Relaxed structures: Im-3m Li(111) on P63/mmc Co(0001)

1 cell of Li(111) on 4 of Co(0001), with [1-10] along [11-20]; the film is strained by +0.4% and +0.4% in the plane and −0.1% along its normal. The learned potential PET-MAD placed the film on the substrate, for up to three pairs of terminations. DFT then relaxed up to 6 Å on each side of the interface, with the rest of the substrate held and the rest of the film rigid, and the same atoms of each slab alone.

The interface (Co24Li12), relaxed in r2SCAN+rVV10:
36
Lattice="4.9325 0 0 -2.4663 4.2717 0 0 0 35.84" pbc="T T F"
Co 0 1.424 6.869
Co 2.466 1.424 6.869
Co -1.233 3.56 6.869
Co 1.233 3.56 6.869
Co 1.233 0.712 8.87
Co 3.699 0.712 8.87
Co 0 2.848 8.87
Co 2.466 2.848 8.87
Co 0 1.424 10.871
Co 2.466 1.424 10.871
Co -1.233 3.56 10.871
Co 1.233 3.56 10.871
Co 1.239 0.706 12.838
Co 3.71 0.705 12.835
Co 0.009 2.842 12.827
Co 2.474 2.845 12.838
Co -0.011 1.442 14.901
Co 2.459 1.427 14.884
Co -1.236 3.56 14.899
Co 1.212 3.559 14.901
Co 1.235 0.712 16.797
Co 3.702 0.71 16.814
Co 2.467 2.843 16.798
Co -0.001 2.848 16.973
Li 2.44 1.429 18.913
Li -2.429 4.242 18.995
Li 0.078 2.8 19.551
Li 3.135 1.064 21.429
Li -1.813 3.925 21.903
Li 0.673 2.492 22.869
Li 3.152 1.067 24.187
Li -1.775 3.918 25.058
Li 0.692 2.498 26.188
Li 3.157 1.073 27.218
Li -1.773 3.928 27.873
Li 0.694 2.504 29.201

The strained slab of Im-3m Li(111) alone (Li12), relaxed in r2SCAN+rVV10:
12
Lattice="4.9325 0 0 -2.4663 4.2717 0 0 0 25.6" pbc="T T F"
Li 3.132 1.07 7.228
Li -1.796 3.917 8.453
Li 0.672 2.493 9.15
Li 3.138 1.07 10.255
Li -1.79 3.918 11.319
Li 0.678 2.496 12.236
Li 3.147 1.074 13.316
Li -1.78 3.925 14.187
Li 0.688 2.505 15.316
Li 3.152 1.08 16.346
Li -1.778 3.935 17.001
Li 0.689 2.511 18.33
